Relaxed surfaces of LuNiGe (Pnma)

Miller indices refer to the conventional cell with roughly a = 6.7 Å, b = 4.2 Å, c = 7.2 Å. A slab's termination, or an adsorbate's site, needn't be the most stable one. Unless it was free, the lattice is the bulk crystal's, which may come from another functional.

A (101) slab (12 Ge, 12 Lu and 12 Ni atoms), relaxed in r2SCAN:
36
Lattice="4.1424 0 0 0 9.8159 0 0 0 27.9724" pbc="T T F"
Ge 3.107 2.126 7.733
Lu 1.036 4.107 7.729
Lu 3.107 9.007 7.704
Ni 1.036 7.132 8.194
Ge 3.107 6.078 8.376
Ni 1.036 1.284 8.482
Ni 3.107 3.942 9.642
Ge 1.036 8.966 9.67
Ni 3.107 7.928 10.358
Lu 3.107 1.025 10.54
Ge 1.036 3.026 10.467
Lu 1.036 5.967 10.586
Lu 3.107 3.784 12.507
Ge 3.107 6.746 12.545
Ni 1.036 1.827 12.625
Lu 1.036 8.75 12.599
Ni 1.036 5.898 13.443
Ge 3.107 0.904 13.471
Ge 1.036 3.683 14.501
Ni 3.107 8.505 14.529
Ni 3.107 2.76 15.347
Lu 3.107 5.653 15.373
Ge 1.036 7.657 15.428
Lu 1.036 0.803 15.465
Lu 1.036 3.562 17.432
Lu 3.107 8.436 17.387
Ge 3.107 1.561 17.506
Ni 1.036 6.475 17.615
Ni 1.036 0.645 18.33
Ge 3.107 5.437 18.302
Ni 3.107 3.303 19.49
Ge 1.036 8.325 19.596
Ni 3.107 7.271 19.778
Lu 3.107 0.481 20.244
Ge 1.036 2.461 20.24
Lu 1.036 5.396 20.268

A (201) slab (16 Ge, 16 Lu and 16 Ni atoms), relaxed in r2SCAN:
48
Lattice="4.1424 0 0 0 15.8218 0 0 0 27.1646" pbc="T T F"
Ge 3.107 13.284 7.991
Lu 3.107 0.434 8.241
Ni 1.036 14.337 8.195
Lu 3.107 7.898 8.422
Ni 3.107 10.933 8.648
Ge 1.036 9.723 8.743
Ge 3.107 3.208 9.106
Ni 1.036 2.14 9.546
Lu 1.036 5.052 9.698
Lu 1.036 12.392 9.921
Ge 1.036 15.618 10.14
Ni 1.036 7.8 10.407
Ni 3.107 14.417 10.405
Ge 3.107 6.726 11.073
Lu 3.107 9.777 11.057
Lu 3.107 1.326 11.485
Ni 3.107 4.316 11.507
Ge 1.036 3.243 12.059
Ge 3.107 12.592 12.062
Ni 1.036 11.508 12.666
Lu 1.036 14.474 12.784
Lu 1.036 6.056 12.946
Ge 1.036 9.066 12.928
Ni 3.107 7.933 13.457
Ni 1.036 1.4 13.708
Ge 3.107 0.268 14.237
Lu 3.107 3.278 14.219
Lu 3.107 10.681 14.38
Ni 3.107 13.648 14.499
Ge 3.107 6.091 15.106
Ge 1.036 12.563 15.102
Ni 1.036 5.018 15.657
Lu 1.036 8.008 15.679
Ge 1.036 2.607 16.091
Lu 1.036 15.378 16.107
Ni 3.107 1.534 16.758
Ni 1.036 10.738 16.76
Ge 3.107 9.538 17.025
Lu 3.107 12.764 17.243
Lu 3.107 4.281 17.467
Ni 3.107 7.194 17.619
Ge 1.036 6.126 18.058
Ge 3.107 15.432 18.421
Ni 1.036 14.222 18.517
Lu 1.036 1.436 18.742
Lu 1.036 8.9 18.924
Ni 3.107 10.819 18.969
Ge 1.036 11.871 19.174

A (100) slab (8 Ge, 8 Lu and 8 Ni atoms), relaxed in r2SCAN:
24
Lattice="4.1424 0 0 0 7.1642 0 0 0 28.5728" pbc="T T F"
Lu 1.036 5.508 7.856
Ge 1.036 2.867 8.887
Ni 3.107 4.217 8.986
Ge 3.107 6.59 9.52
Ni 1.036 0.57 9.736
Lu 3.107 2.09 10.774
Lu 1.036 5.071 11.031
Ni 3.107 6.601 12.229
Ge 1.036 0.671 12.282
Ge 3.107 4.223 12.933
Ni 1.036 3.018 13.033
Lu 3.107 1.482 14.219
Lu 1.036 5.682 14.354
Ni 3.107 4.146 15.54
Ge 1.036 2.941 15.64
Ni 1.036 0.564 16.344
Ge 3.107 6.493 16.291
Lu 3.107 2.093 17.542
Lu 1.036 5.074 17.799
Ni 3.107 6.594 18.837
Ge 1.036 0.574 19.053
Ni 1.036 2.947 19.587
Ge 3.107 4.297 19.686
Lu 3.107 1.656 20.717

A (210) slab (16 Ge, 16 Lu and 16 Ni atoms), relaxed in r2SCAN:
48
Lattice="7.1642 0 0 0 10.6614 0 0 0 24.8892" pbc="T T F"
Ge 4.294 0.868 7.681
Ge 6.452 6.199 7.681
Lu 5.659 3.437 7.924
Lu 5.087 8.767 7.924
Ni 6.505 0.535 8.516
Ni 4.241 5.866 8.516
Ni 3.074 2.504 8.952
Ni 0.508 7.835 8.952
Lu 1.515 5.048 9.141
Lu 2.067 10.379 9.141
Ge 0.719 2.227 9.374
Ge 2.863 7.558 9.374
Ge 4.188 4.181 10.218
Ge 6.558 9.512 10.218
Lu 5.04 1.354 10.518
Lu 5.706 6.685 10.518
Ni 6.59 3.742 10.756
Ni 4.157 9.073 10.756
Ni 0.579 0.513 11.465
Ni 3.003 5.844 11.465
Lu 2.083 2.901 11.856
Lu 1.499 8.232 11.856
Ge 2.937 0.029 12.042
Ge 0.645 5.36 12.042
Ge 6.519 2.082 12.847
Ge 4.227 7.413 12.847
Lu 5.081 4.542 13.034
Lu 5.665 9.872 13.034
Ni 4.161 1.599 13.424
Ni 6.585 6.929 13.424
Ni 0.575 3.7 14.133
Ni 3.008 9.031 14.133
Lu 1.458 0.758 14.371
Lu 2.124 6.088 14.371
Ge 2.976 3.261 14.671
Ge 0.606 8.592 14.671
Ge 6.445 5.215 15.515
Ge 4.301 10.546 15.515
Lu 5.649 2.394 15.748
Lu 5.097 7.725 15.748
Ni 4.09 4.938 15.937
Ni 6.657 10.269 15.937
Ni 2.923 1.576 16.373
Ni 0.659 6.907 16.373
Lu 1.505 4.006 16.965
Lu 2.077 9.336 16.965
Ge 0.712 1.244 17.208
Ge 2.87 6.574 17.208
